Relaxed point defects in ScOBr (Pmmn)

Each is one defect in a periodic cell, named by the atoms that it adds and removes. Nearby atoms may have rearranged, and its site needn't be the most stable one. Unless it was free, the lattice is the bulk crystal's, which may come from another functional.

Br in place of one Sc atom (Br17O16Sc15, charge -4), loosely relaxed in r2SCAN+rVV10:
48
Lattice="7.0946 7.8721 0 7.0946 -7.8721 0 7.0946 0 -8.6565" pbc="T T T"
O 11.515 -4.93 -8.565
O 18.605 -0.986 -8.571
O 15.162 -4.818 -8.492
O 8.076 -1.097 -8.502
O 15.12 -0.992 -8.445
O 15.121 2.948 -8.438
O 11.595 -1.045 -8.302
O 11.595 3.001 -8.297
Sc 15.113 0.975 -7.81
Sc 18.74 0.979 -7.791
Sc 11.645 -3.078 -7.655
Sc 15.152 -2.985 -7.739
Sc 11.495 0.979 -7.715
Sc 15.144 4.946 -7.732
Sc 11.65 5.037 -7.652
Br 12.923 -5.292 -6.092
Br 5.9 -0.645 -6.132
Br 9.702 0.971 -5.867
Br 13.498 -2.227 -5.797
Br 16.829 0.924 -5.817
Br 13.35 0.963 -5.814
Br 13.488 4.134 -5.793
Br 9.831 -2.919 -5.724
Br 9.828 4.863 -5.721
Br 11.585 -0.944 -2.957
Br 11.582 2.976 -2.951
Br 8.079 -5.023 -2.91
Br 11.564 -4.719 -2.85
Br 4.479 -1.114 -2.866
Br 7.966 -1.07 -2.937
Br 15.17 -0.988 -2.916
Br 7.967 2.924 -2.938
Sc 9.808 -1.007 -0.988
Sc 9.806 2.961 -0.981
Sc 6.343 -4.991 -0.893
Sc 6.204 -1.023 -0.866
Sc 13.438 -0.922 -0.887
Sc 6.202 2.979 -0.862
Sc 9.788 -4.961 -0.829
Sc 2.697 -0.959 -0.837
O 3.018 0.976 -0.542
O 13.171 0.981 -0.484
O 6.235 0.978 -0.315
O 9.766 0.978 -0.348
O 6.243 -2.975 -0.239
O 9.846 -2.919 -0.225
O 6.247 4.934 -0.238
O 9.844 4.873 -0.223

Br in place of one Sc atom (Br17O16Sc15, charge +1, atomic moments summing to 0.8 μB), loosely relaxed in r2SCAN+rVV10:
48
Lattice="7.0946 7.8721 0 7.0946 -7.8721 0 7.0946 0 -8.6565" pbc="T T T"
O 11.524 -4.937 -8.376
O 11.584 -1.028 -8.393
O 15.076 -1.001 -8.365
O 18.617 -0.987 -8.377
O 11.585 2.977 -8.39
O 15.078 2.95 -8.362
O 15.061 -4.962 -8.289
O 7.965 -0.956 -8.288
Sc 11.6 0.974 -7.848
Sc 11.538 -2.961 -7.7
Sc 15.093 -2.938 -7.657
Br 7.889 0.971 -7.706
Sc 15.056 0.973 -7.734
Sc 18.541 0.974 -7.701
Sc 11.538 4.912 -7.699
Sc 15.095 4.885 -7.658
Br 9.645 0.971 -5.886
Br 13.233 0.976 -5.768
Br 13.315 -2.964 -5.723
Br 9.78 -2.946 -5.719
Br 16.786 0.972 -5.712
Br 9.783 4.888 -5.717
Br 13.317 4.91 -5.722
Br 5.965 0.968 -5.542
Br 7.982 -4.947 -2.872
Br 11.561 -4.768 -2.929
Br 4.469 -1.096 -2.933
Br 8.011 -1.022 -2.917
Br 15.077 -1.043 -2.866
Br 11.529 -0.912 -2.903
Br 8.005 2.914 -2.918
Br 11.531 2.925 -2.897
Sc 9.82 -4.94 -0.966
Sc 2.729 -0.98 -0.969
Sc 6.241 -1.03 -0.958
Sc 6.241 2.979 -0.955
Sc 6.191 -4.902 -0.94
Sc 9.747 -1.014 -0.926
Sc 13.281 -1.023 -0.942
Sc 9.749 2.962 -0.924
O 2.944 0.975 -0.541
O 6.247 -2.987 -0.26
O 6.243 0.975 -0.343
O 9.736 0.974 -0.263
O 13.299 0.973 -0.253
O 6.249 4.937 -0.257
O 9.742 -2.975 -0.239
O 9.741 4.926 -0.241

Br in place of one Sc atom (Br17O16Sc15, charge -1, atomic moments summing to 0.8 μB), relaxed in r2SCAN+rVV10:
48
Lattice="7.0946 7.8721 0 7.0946 -7.8721 0 7.0946 0 -8.6565" pbc="T T T"
O 15.084 -4.833 -8.491
O 7.988 -1.069 -8.475
O 15.08 -0.995 -8.477
O 15.078 2.963 -8.489
O 11.486 -4.901 -8.4
O 11.575 -1.003 -8.396
O 18.585 -1.002 -8.39
O 11.579 2.972 -8.407
Sc 11.596 0.986 -7.888
Sc 15.077 0.983 -7.912
Sc 18.562 0.986 -7.876
Sc 11.533 -2.953 -7.764
Sc 15.082 -2.986 -7.785
Sc 11.533 4.919 -7.765
Sc 15.08 4.947 -7.782
Br 13.312 -2.99 -5.775
Br 9.757 -2.915 -5.772
Br 13.446 0.979 -5.838
Br 16.702 0.985 -5.832
Br 9.757 4.884 -5.774
Br 13.311 4.953 -5.77
Br 7.976 1.058 -5.715
Br 5.512 0.96 -5.493
Br 10.442 0.963 -5.515
Br 7.981 -5.036 -2.969
Br 11.502 -4.777 -2.957
Br 7.986 -1.188 -2.972
Br 15.078 -0.899 -2.961
Br 11.559 3.059 -2.951
Br 7.985 3.193 -2.986
Br 4.399 -1.147 -2.931
Br 11.575 -1.115 -2.93
Sc 6.196 -1.046 -0.985
Sc 9.778 -1.041 -0.985
Sc 6.192 3.012 -0.991
Sc 9.778 3.01 -0.985
Sc 6.282 -4.987 -0.894
Sc 9.691 -4.984 -0.902
Sc 2.601 -0.918 -0.89
Sc 13.372 -0.914 -0.883
O 2.908 0.986 -0.445
O 6.23 0.985 -0.44
O 9.74 0.985 -0.432
O 13.069 0.987 -0.421
O 6.187 -2.959 -0.301
O 9.786 -2.955 -0.303
O 6.189 4.925 -0.302
O 9.783 4.922 -0.301

Br in place of one Sc atom (Br17O16Sc15, charge -3, atomic moments summing to 0.8 μB), relaxed in r2SCAN+rVV10:
48
Lattice="7.0946 7.8721 0 7.0946 -7.8721 0 7.0946 0 -8.6565" pbc="T T T"
O 8.047 -1.069 -8.571
O 15.126 -4.781 -8.494
O 18.611 -0.974 -8.5
O 11.554 -4.888 -8.37
O 11.573 -0.971 -8.362
O 15.115 -0.949 -8.436
O 11.562 3.012 -8.384
O 15.13 2.978 -8.429
Sc 15.13 -2.941 -7.781
Sc 11.483 1.025 -7.752
Sc 15.121 1.012 -7.783
Sc 18.758 0.974 -7.751
Sc 15.111 4.989 -7.771
Sc 11.561 -2.924 -7.749
Sc 11.585 4.98 -7.739
Br 6.134 -0.781 -6.034
Br 13.334 -5.885 -5.854
Br 9.8 1.116 -5.865
Br 13.356 4.045 -5.866
Br 13.349 -2.746 -5.754
Br 13.385 0.669 -5.819
Br 16.888 1.059 -5.773
Br 9.807 5.057 -5.756
Br 9.764 -2.84 -5.747
Br 11.564 -0.984 -2.969
Br 15.129 -0.895 -2.997
Br 8.022 -4.902 -2.947
Br 11.568 -4.772 -2.909
Br 4.485 -1.099 -2.909
Br 7.989 -0.894 -2.936
Br 11.574 2.967 -2.907
Br 8.023 3.068 -2.903
Sc 9.813 -0.959 -0.969
Sc 6.311 -4.955 -0.877
Sc 9.741 -4.943 -0.894
Sc 6.214 -0.955 -0.909
Sc 2.657 -0.903 -0.923
Sc 13.41 -0.901 -0.94
Sc 6.216 2.997 -0.91
Sc 9.832 2.977 -0.918
O 2.971 1.01 -0.558
O 13.135 0.999 -0.472
O 6.217 -2.908 -0.275
O 9.818 -2.899 -0.282
O 6.251 1.026 -0.314
O 9.803 1.008 -0.298
O 9.826 4.92 -0.271
O 6.223 4.951 -0.273

Sc in place of one O atom (Br16O15Sc17, charge +1, atomic moments summing to 1.7 μB), relaxed in r2SCAN+rVV10:
48
Lattice="7.0946 7.8721 0 7.0946 -7.8721 0 7.0946 0 -8.6565" pbc="T T T"
O 11.569 2.951 -8.453
O 8.002 -1.017 -8.428
O 15.099 -0.951 -8.43
O 18.627 -1.02 -8.429
O 11.531 -0.947 -8.429
O 15.087 2.951 -8.435
O 11.524 -4.919 -8.259
Sc 11.565 1.01 -7.763
Sc 15.07 1.006 -7.772
Sc 11.565 4.894 -7.766
Sc 15.07 4.896 -7.771
Sc 11.431 -2.853 -7.713
Sc 15.201 -2.828 -7.676
Sc 8.105 0.862 -7.679
Sc 18.525 0.886 -7.718
Sc 13.326 -4.917 -6.976
Br 13.32 1.054 -5.79
Br 13.32 4.843 -5.791
Br 9.725 -2.957 -5.744
Br 6.208 0.646 -5.652
Br 9.825 0.974 -5.727
Br 16.819 0.984 -5.748
Br 9.829 4.921 -5.728
Br 13.304 -2.618 -5.645
Br 11.564 -4.922 -2.995
Br 8.02 2.962 -2.958
Br 11.486 2.956 -2.963
Br 8.018 -4.906 -2.916
Br 4.47 -1.076 -2.926
Br 7.97 -1.082 -2.934
Br 11.568 -0.886 -2.927
Br 15.065 -0.867 -2.934
Sc 6.179 -4.92 -1.065
Sc 9.827 -4.919 -1.011
Sc 2.669 -0.972 -1.005
Sc 9.764 -0.996 -1.006
Sc 6.241 2.949 -1.01
Sc 6.225 -1.028 -0.919
Sc 13.322 -0.943 -0.92
Sc 9.795 2.954 -0.949
O 9.749 -2.981 -0.299
O 2.654 1.014 -0.298
O 6.225 0.972 -0.336
O 9.761 0.971 -0.326
O 6.226 4.929 -0.338
O 9.762 4.935 -0.323
O 6.248 -6.801 -0.103
O 6.248 -3.037 -0.097

Sc in place of one O atom (Br16O15Sc17, charge +3), relaxed in r2SCAN+rVV10:
48
Lattice="7.0946 7.8721 0 7.0946 -7.8721 0 7.0946 0 -8.6565" pbc="T T T"
O 18.676 -1.066 -8.5
O 8.035 -0.982 -8.456
O 15.131 -0.989 -8.459
O 11.58 -0.907 -8.502
O 11.6 2.948 -8.537
O 15.125 2.95 -8.398
Sc 11.579 -2.788 -7.854
O 11.563 -4.922 -7.778
Sc 15.171 -2.92 -7.776
Sc 18.675 0.813 -7.848
Sc 8.079 0.948 -7.769
Sc 11.581 1.025 -7.797
Sc 15.081 0.957 -7.792
Sc 11.577 4.873 -7.797
Sc 15.08 4.942 -7.79
Br 13.363 0.946 -5.819
Br 9.809 0.971 -5.805
Br 9.803 4.932 -5.808
Br 13.359 4.955 -5.815
Sc 11.577 -4.921 -5.66
Br 9.832 -2.914 -5.699
Br 13.326 -2.919 -5.69
Br 6.233 0.959 -5.682
Br 16.922 0.955 -5.692
Br 11.605 -4.832 -3.021
Br 4.487 -0.965 -2.996
Br 8.038 -1.03 -3.008
Br 15.131 -0.998 -3.008
Br 11.584 -0.912 -2.993
Br 7.995 -4.956 -2.936
Br 8.073 2.927 -2.95
Br 11.565 2.986 -2.799
Sc 6.28 -0.977 -1.052
Sc 13.375 -0.996 -1.05
Sc 6.305 -4.925 -0.961
Sc 9.777 -4.924 -1.027
Sc 2.693 -0.956 -1.049
Sc 9.791 -1.016 -1.048
Sc 6.325 2.95 -0.987
Sc 9.747 2.949 -0.936
O 6.295 0.983 -0.362
O 6.294 4.917 -0.36
O 6.245 -2.981 -0.276
O 9.756 -2.989 -0.337
O 2.66 1.016 -0.334
O 9.843 0.979 -0.296
O 13.341 1.008 -0.269
O 9.839 4.922 -0.3

Sc in place of one O atom (Br16O15Sc17, charge +5), relaxed in r2SCAN+rVV10:
48
Lattice="7.0946 7.8721 0 7.0946 -7.8721 0 7.0946 0 -8.6565" pbc="T T T"
O 11.635 2.92 -8.582
O 18.656 -1.109 -8.52
O 8.038 -1.028 -8.466
O 11.58 -0.908 -8.538
O 15.153 -0.948 -8.428
O 15.141 2.946 -8.401
O 11.56 -4.933 -7.864
Sc 11.562 -2.78 -7.858
Sc 18.674 0.771 -7.826
Sc 11.591 1.014 -7.766
Sc 11.592 4.839 -7.783
Sc 15.073 4.905 -7.776
Sc 15.156 -2.745 -7.713
Sc 8.077 0.74 -7.682
Sc 15.09 0.993 -7.744
Br 9.826 0.751 -5.775
Br 13.354 1.064 -5.795
Br 9.777 4.668 -5.818
Br 13.332 5.084 -5.818
Sc 11.552 -4.912 -5.688
Br 9.802 -2.961 -5.712
Br 13.288 -2.85 -5.713
Br 16.956 0.928 -5.676
Br 6.263 1.059 -5.648
Br 11.7 -4.44 -3.058
Br 8.032 -1.215 -2.999
Br 15.138 -1.193 -3.016
Br 4.487 -0.633 -2.986
Br 11.593 -0.647 -2.978
Br 8.097 2.71 -2.954
Br 11.509 3.246 -2.873
Br 7.956 -5.098 -2.783
Sc 9.988 -4.935 -1.165
Sc 2.693 -0.964 -1.082
Sc 9.801 -1.01 -1.08
Sc 13.37 -1.036 -1.084
Sc 6.28 -0.943 -1.078
Sc 6.063 -4.938 -1.038
Sc 6.374 2.923 -1.015
Sc 9.739 2.935 -0.933
O 6.295 4.895 -0.366
O 9.656 -3.107 -0.325
O 6.316 0.97 -0.333
O 9.863 0.963 -0.292
O 2.558 1.115 -0.275
O 9.837 4.933 -0.313
O 6.326 -3.063 -0.245
O 13.398 1.05 -0.218

Sc in place of one O atom (Br16O15Sc17, charge -1, atomic moments summing to 1.6 μB), loosely relaxed in r2SCAN+rVV10:
48
Lattice="7.0946 7.8721 0 7.0946 -7.8721 0 7.0946 0 -8.6565" pbc="T T T"
O 11.526 -4.986 -8.328
O 7.984 -1.054 -8.273
O 11.553 -1.011 -8.309
O 15.075 -0.983 -8.321
O 18.592 -1.017 -8.309
O 11.516 2.899 -8.328
O 15.079 2.934 -8.317
Sc 15.063 -3.102 -7.815
Sc 11.699 -3.023 -7.755
Sc 11.406 4.86 -7.752
Sc 15.075 0.949 -7.655
Sc 7.977 0.938 -7.584
Sc 11.523 0.953 -7.644
Sc 18.63 0.956 -7.638
Sc 15.088 4.869 -7.64
Br 13.337 -2.807 -5.765
Br 9.717 4.832 -5.78
Br 9.798 -3.059 -5.691
Br 16.845 0.833 -5.666
Br 13.296 1.014 -5.669
Br 13.263 4.963 -5.693
Br 9.776 0.914 -5.624
Br 6.182 1.065 -5.615
Br 7.981 -5.636 -2.945
Br 11.57 -4.819 -2.907
Br 4.394 -0.876 -2.851
Br 7.974 -0.587 -2.898
Br 7.982 2.956 -2.858
Br 11.516 3.056 -2.887
Br 15.076 -1.272 -2.806
Br 11.559 -0.878 -2.847
Sc 7.985 -3.137 -2.194
Sc 6.228 -5.073 -0.889
Sc 9.765 -5.067 -0.941
Sc 6.189 -0.941 -0.875
Sc 9.763 -0.937 -0.867
Sc 6.201 2.94 -0.863
Sc 9.776 2.943 -0.862
Sc 2.657 -1.043 -0.814
Sc 13.312 -1.045 -0.821
O 6.323 -2.983 -0.608
O 9.66 -2.99 -0.59
O 6.202 1.008 -0.176
O 9.757 1.002 -0.177
O 6.193 4.878 -0.195
O 9.779 4.881 -0.198
O 2.626 0.904 -0.141
O 13.332 0.884 -0.133

Sc in place of one O atom (Br16O15Sc17, charge +2, atomic moments summing to 0.8 μB), relaxed in r2SCAN+rVV10:
48
Lattice="7.0946 7.8721 0 7.0946 -7.8721 0 7.0946 0 -8.6565" pbc="T T T"
O 18.674 -1.064 -8.494
O 11.579 -0.903 -8.49
O 11.6 2.955 -8.52
O 8.038 -0.982 -8.443
O 15.129 -0.988 -8.446
O 15.14 2.952 -8.394
O 11.573 -4.921 -8.029
Sc 15.156 -2.922 -7.769
Sc 11.578 -2.828 -7.832
Sc 18.674 0.858 -7.837
Sc 8.064 0.955 -7.767
Sc 11.581 1.023 -7.792
Sc 15.096 0.963 -7.79
Sc 11.578 4.884 -7.792
Sc 15.097 4.939 -7.786
Br 9.811 0.996 -5.802
Br 13.361 0.977 -5.813
Br 9.808 4.922 -5.802
Br 13.358 4.928 -5.81
Sc 11.59 -4.911 -5.713
Br 9.81 -2.876 -5.704
Br 13.349 -2.875 -5.695
Br 6.25 0.907 -5.7
Br 16.908 0.916 -5.712
Br 11.604 -4.952 -3.002
Br 4.485 -1.036 -2.987
Br 8.034 -0.978 -2.993
Br 11.582 -0.979 -2.985
Br 15.132 -0.94 -2.992
Br 7.981 -4.901 -2.914
Br 8.076 2.978 -2.937
Br 11.562 2.927 -2.844
Sc 9.783 -4.92 -1.023
Sc 2.701 -0.954 -1.025
Sc 6.272 -0.977 -1.028
Sc 9.793 -1.015 -1.027
Sc 13.37 -0.993 -1.027
Sc 6.321 2.954 -0.984
Sc 6.243 -4.92 -0.929
Sc 9.79 2.952 -0.919
O 6.295 0.989 -0.352
O 6.258 -2.962 -0.281
O 9.752 -2.99 -0.327
O 2.66 1.023 -0.325
O 9.825 0.968 -0.309
O 13.356 0.993 -0.281
O 6.297 4.917 -0.348
O 9.825 4.935 -0.307

Sc in place of one O atom (Br16O15Sc17, charge +4, atomic moments summing to 0.5 μB), relaxed in r2SCAN+rVV10:
48
Lattice="7.0946 7.8721 0 7.0946 -7.8721 0 7.0946 0 -8.6565" pbc="T T T"
O 11.608 2.947 -8.55
O 18.67 -1.078 -8.512
O 11.574 -0.896 -8.514
O 8.039 -0.998 -8.447
O 15.135 -0.974 -8.448
O 15.133 2.949 -8.396
O 11.583 -4.921 -7.82
Sc 11.572 -2.77 -7.849
Sc 18.668 0.796 -7.843
Sc 11.589 1.025 -7.781
Sc 15.082 0.972 -7.775
Sc 11.587 4.871 -7.783
Sc 15.081 4.925 -7.775
Sc 15.167 -2.832 -7.748
Sc 8.071 0.859 -7.747
Br 9.8 0.968 -5.8
Br 13.36 0.951 -5.809
Br 9.8 4.932 -5.801
Br 13.357 4.952 -5.808
Sc 11.578 -4.92 -5.687
Br 9.838 -2.92 -5.697
Br 13.328 -2.925 -5.685
Br 6.236 0.966 -5.679
Br 16.93 0.961 -5.691
Br 11.631 -4.824 -3.035
Br 4.485 -0.952 -3.004
Br 8.036 -1.04 -3.009
Br 15.13 -1.005 -3.01
Br 11.583 -0.908 -3.001
Br 8.08 2.916 -2.956
Br 7.978 -4.957 -2.856
Br 11.555 3.002 -2.825
Sc 9.867 -4.924 -1.07
Sc 2.696 -0.96 -1.067
Sc 6.275 -0.96 -1.069
Sc 9.795 -1.012 -1.067
Sc 13.371 -1.013 -1.068
Sc 6.193 -4.922 -0.974
Sc 6.346 2.947 -0.995
Sc 9.739 2.948 -0.938
O 6.299 0.984 -0.355
O 6.298 4.913 -0.356
O 6.268 -2.99 -0.263
O 9.717 -3.024 -0.327
O 2.621 1.049 -0.323
O 9.847 0.974 -0.3
O 13.361 1.019 -0.26
O 9.843 4.926 -0.303

Sc in place of one O atom (Br16O15Sc17, charge -2, atomic moments summing to 0.9 μB), loosely relaxed in r2SCAN+rVV10:
48
Lattice="7.0946 7.8721 0 7.0946 -7.8721 0 7.0946 0 -8.6565" pbc="T T T"
O 11.519 -5.004 -8.345
O 7.984 -1.056 -8.265
O 11.57 -1.017 -8.309
O 15.075 -0.986 -8.299
O 18.589 -1.013 -8.304
O 11.541 2.869 -8.343
O 15.077 2.937 -8.312
Sc 15.074 -3.16 -7.821
Sc 11.774 -3.042 -7.781
Sc 11.287 4.835 -7.79
Sc 15.078 0.944 -7.654
Sc 11.534 0.945 -7.649
Sc 18.623 0.946 -7.643
Sc 7.984 0.965 -7.588
Sc 15.079 4.87 -7.639
Br 13.351 -2.805 -5.762
Br 9.712 4.905 -5.754
Br 9.795 -3.063 -5.701
Br 16.849 0.855 -5.658
Br 13.299 1.013 -5.66
Br 13.27 4.952 -5.697
Br 9.785 0.902 -5.623
Br 6.184 1.066 -5.617
Br 7.986 -5.605 -2.94
Br 11.568 -4.814 -2.896
Br 7.98 -0.56 -2.898
Br 11.499 3.05 -2.896
Br 15.077 -1.241 -2.786
Br 4.396 -0.863 -2.84
Br 11.564 -0.869 -2.831
Br 7.978 2.958 -2.85
Sc 7.986 -3.1 -2.211
Sc 6.22 -5.077 -0.889
Sc 9.751 -5.081 -0.898
Sc 6.216 -0.944 -0.867
Sc 9.748 -0.944 -0.861
Sc 6.196 2.945 -0.851
Sc 9.773 2.945 -0.853
Sc 2.666 -1.054 -0.791
Sc 13.3 -1.053 -0.789
O 6.347 -2.989 -0.697
O 9.62 -2.995 -0.686
O 6.219 1.009 -0.169
O 9.746 1.012 -0.162
O 6.184 4.875 -0.194
O 9.781 4.875 -0.196
O 2.635 0.885 -0.125
O 13.333 0.885 -0.121

Sc in place of one Br atom (Br15O16Sc17, charge +2), relaxed in r2SCAN+rVV10:
48
Lattice="7.0946 7.8721 0 7.0946 -7.8721 0 7.0946 0 -8.6565" pbc="T T T"
O 11.509 -4.928 -8.393
O 15.072 -4.931 -8.374
O 7.977 -0.994 -8.378
O 11.524 -0.992 -8.353
O 15.071 -0.995 -8.368
O 18.62 -0.992 -8.354
O 11.539 2.945 -8.394
O 15.071 2.942 -8.436
Sc 15.072 -2.957 -7.755
Sc 7.977 0.967 -7.763
Sc 11.473 -2.972 -7.734
Sc 11.574 0.988 -7.735
Sc 15.072 0.974 -7.716
Sc 18.569 0.986 -7.735
Sc 11.577 4.901 -7.735
Sc 15.071 4.915 -7.724
Br 9.756 -2.909 -5.747
Br 13.29 0.911 -5.742
Br 16.86 0.926 -5.741
Br 13.294 4.957 -5.745
Br 13.354 -3.076 -5.609
Br 6.253 1.071 -5.624
Br 9.7 1.074 -5.624
Br 9.696 4.797 -5.612
Sc 7.973 2.933 -4.476
Br 11.635 -4.956 -2.962
Br 11.413 2.916 -2.961
Br 7.973 -4.87 -2.895
Br 15.073 -1.071 -2.916
Br 4.437 -1.028 -2.9
Br 11.518 -1.03 -2.898
Br 7.977 -0.767 -2.901
Sc 6.237 2.942 -0.959
Sc 9.717 2.942 -0.957
Sc 6.188 -4.929 -0.935
Sc 9.765 -4.926 -0.935
Sc 2.666 -0.99 -0.934
Sc 6.195 -0.994 -0.924
Sc 9.759 -0.994 -0.925
Sc 13.29 -0.991 -0.934
O 6.197 0.975 -0.266
O 9.757 0.974 -0.267
O 6.198 4.912 -0.274
O 9.756 4.913 -0.273
O 6.202 -2.965 -0.224
O 9.752 -2.964 -0.223
O 2.659 0.98 -0.233
O 13.296 0.979 -0.232

Sc in place of one Br atom (Br15O16Sc17, charge +4), relaxed in r2SCAN+rVV10:
48
Lattice="7.0946 7.8721 0 7.0946 -7.8721 0 7.0946 0 -8.6565" pbc="T T T"
O 7.982 -1.009 -8.602
O 15.075 -0.957 -8.592
O 15.076 -4.92 -8.372
O 15.077 2.953 -8.403
O 11.529 -4.919 -8.345
O 11.529 -0.982 -8.331
O 18.623 -0.983 -8.334
O 11.529 2.954 -8.346
Sc 7.982 0.95 -7.851
Sc 15.075 -2.92 -7.846
Sc 11.496 -2.982 -7.656
Sc 11.563 1.018 -7.655
Sc 15.076 0.987 -7.693
Sc 18.589 1.016 -7.657
Sc 11.563 4.89 -7.658
Sc 15.076 4.921 -7.699
Br 13.377 -3.093 -5.661
Br 9.749 -2.803 -5.704
Br 13.309 0.836 -5.699
Br 16.845 0.816 -5.702
Br 6.283 1.102 -5.665
Br 9.677 1.092 -5.664
Br 9.682 4.772 -5.664
Br 13.309 5.073 -5.704
Sc 7.98 2.936 -4.663
Br 7.981 -4.906 -2.894
Br 11.629 -4.932 -2.922
Br 4.436 -0.995 -2.916
Br 11.527 -0.996 -2.917
Br 11.43 2.946 -2.921
Br 7.979 1.191 -2.648
Br 7.982 4.673 -2.648
Sc 6.185 -4.92 -0.942
Sc 9.778 -4.917 -0.942
Sc 2.768 -1.019 -0.885
Sc 13.197 -1.02 -0.886
Sc 6.106 -0.945 -0.884
Sc 9.856 -0.945 -0.885
Sc 6.184 2.952 -0.891
Sc 9.78 2.953 -0.89
O 6.189 -2.932 -0.251
O 2.68 0.968 -0.253
O 13.283 0.967 -0.254
O 9.773 -2.931 -0.25
O 6.151 0.991 -0.17
O 9.811 0.992 -0.171
O 6.151 4.916 -0.175
O 9.813 4.916 -0.174

Sc in place of one Br atom (Br15O16Sc17, charge -2, atomic moments summing to 1.3 μB), relaxed in r2SCAN+rVV10:
48
Lattice="7.0946 7.8721 0 7.0946 -7.8721 0 7.0946 0 -8.6565" pbc="T T T"
O 15.071 -4.973 -8.395
O 11.566 -1.045 -8.38
O 15.078 -1.037 -8.372
O 18.579 -1.048 -8.367
O 11.451 2.912 -8.357
O 11.618 -4.959 -8.331
O 7.983 -1.044 -8.346
O 15.072 2.904 -8.272
Sc 15.076 -3.012 -7.776
Sc 7.981 0.904 -7.824
Sc 11.514 0.944 -7.835
Sc 18.638 0.938 -7.817
Sc 15.071 0.957 -7.776
Sc 11.562 -2.994 -7.653
Sc 11.499 4.856 -7.667
Sc 15.073 4.876 -7.707
Br 13.269 0.745 -5.8
Br 6.219 0.774 -5.807
Br 16.865 1.085 -5.791
Br 9.735 1.153 -5.807
Br 13.265 4.72 -5.657
Br 13.391 -3.26 -5.624
Br 9.787 -2.806 -5.649
Br 9.675 5.094 -5.637
Sc 8.017 4.666 -3.239
Br 15.079 -0.49 -3.014
Br 11.572 -5.086 -2.921
Br 7.968 -4.744 -2.911
Br 4.47 -1.089 -2.927
Br 11.508 -1.104 -2.919
Br 7.995 -0.893 -2.9
Br 11.451 2.819 -2.916
Sc 2.58 -1.238 -1.002
Sc 13.391 -1.213 -0.995
Sc 9.61 3.039 -0.959
Sc 6.369 3.065 -1.009
Sc 6.178 -4.98 -0.929
Sc 9.779 -4.991 -0.939
Sc 6.196 -1.002 -0.921
Sc 9.769 -1.011 -0.91
O 2.651 0.903 -0.354
O 13.308 0.912 -0.354
O 6.214 0.965 -0.319
O 9.749 0.954 -0.305
O 6.237 -2.988 -0.24
O 9.723 -3.002 -0.247
O 2.786 -3.031 -0.018
O 6.084 4.86 -0.04

Sc in place of one Br atom (Br15O16Sc17, charge -4), loosely relaxed in r2SCAN+rVV10:
48
Lattice="7.0946 7.8721 0 7.0946 -7.8721 0 7.0946 0 -8.6565" pbc="T T T"
O 16.989 1.037 -8.644
O 13.152 1.053 -8.644
O 15.071 -4.872 -8.4
O 7.975 -0.948 -8.384
O 11.461 -0.93 -8.374
O 15.065 -0.919 -8.373
O 18.695 -0.929 -8.373
O 11.671 -4.896 -8.302
O 11.381 2.973 -8.309
O 15.074 2.978 -8.236
Sc 11.539 -2.922 -7.877
Sc 15.077 -2.851 -7.892
Sc 11.517 4.952 -7.887
Sc 7.973 1.022 -7.794
Sc 15.073 4.906 -7.849
Sc 11.466 1.021 -7.663
Sc 15.072 1.018 -7.71
Sc 18.68 1.031 -7.665
Br 13.33 -3.066 -5.831
Br 9.783 -2.732 -5.835
Br 13.279 4.818 -5.833
Br 9.747 5.131 -5.847
Br 6.293 0.807 -5.632
Br 13.244 0.857 -5.634
Br 16.896 1.15 -5.636
Br 9.649 1.285 -5.63
Sc 7.988 1.199 -3.164
Br 7.962 -1.527 -3.029
Br 7.968 -5.13 -2.935
Br 11.541 -4.736 -2.921
Br 15.072 -1.044 -2.933
Br 4.368 -0.916 -2.946
Br 11.578 -0.93 -2.943
Br 11.505 3.146 -2.917
Sc 6.281 -0.662 -1.055
Sc 9.659 -0.665 -1.063
Sc 6.411 2.745 -1.068
Sc 9.537 2.732 -1.073
Sc 6.183 -4.857 -0.945
Sc 9.773 -4.866 -0.945
Sc 2.668 -0.991 -0.939
Sc 13.285 -0.982 -0.939
O 6.21 -2.872 -0.38
O 9.743 -2.884 -0.389
O 6.204 4.923 -0.356
O 9.757 4.914 -0.351
O 2.609 1.007 -0.275
O 13.345 1.023 -0.293

Sc in place of one Br atom (Br15O16Sc17, charge +3, atomic moments summing to 0.7 μB), relaxed in r2SCAN+rVV10:
48
Lattice="7.0946 7.8721 0 7.0946 -7.8721 0 7.0946 0 -8.6565" pbc="T T T"
O 15.075 -4.915 -8.479
O 7.981 -0.999 -8.545
O 15.077 -0.964 -8.542
O 11.536 -4.916 -8.364
O 11.521 2.956 -8.365
O 15.076 2.954 -8.392
O 11.53 -0.98 -8.326
O 18.622 -0.98 -8.329
Sc 15.078 -2.967 -7.82
Sc 7.979 1.005 -7.821
Sc 11.518 -2.985 -7.661
Sc 11.541 1.025 -7.661
Sc 15.076 0.987 -7.679
Sc 18.608 1.024 -7.661
Sc 11.543 4.887 -7.662
Sc 15.076 4.924 -7.681
Br 13.365 -2.98 -5.682
Br 9.751 -2.881 -5.692
Br 13.312 0.898 -5.691
Br 16.843 0.891 -5.69
Br 6.264 0.972 -5.681
Br 9.698 0.968 -5.682
Br 9.702 4.889 -5.68
Br 13.31 4.997 -5.692
Sc 7.981 2.923 -4.715
Br 7.979 -4.907 -2.95
Br 11.655 -4.931 -2.94
Br 4.428 -0.994 -2.895
Br 11.534 -0.993 -2.897
Br 11.399 2.945 -2.942
Br 7.979 1.097 -2.607
Br 7.98 4.737 -2.606
Sc 6.181 -4.915 -0.982
Sc 9.781 -4.917 -0.982
Sc 2.746 -1.024 -0.863
Sc 13.216 -1.023 -0.865
Sc 6.125 -0.935 -0.867
Sc 9.838 -0.936 -0.869
Sc 6.204 2.955 -0.89
Sc 9.76 2.955 -0.89
O 6.189 -2.935 -0.273
O 9.776 -2.935 -0.274
O 2.679 0.975 -0.272
O 13.281 0.976 -0.274
O 6.152 0.998 -0.15
O 9.81 0.998 -0.151
O 6.153 4.914 -0.154
O 9.811 4.914 -0.152
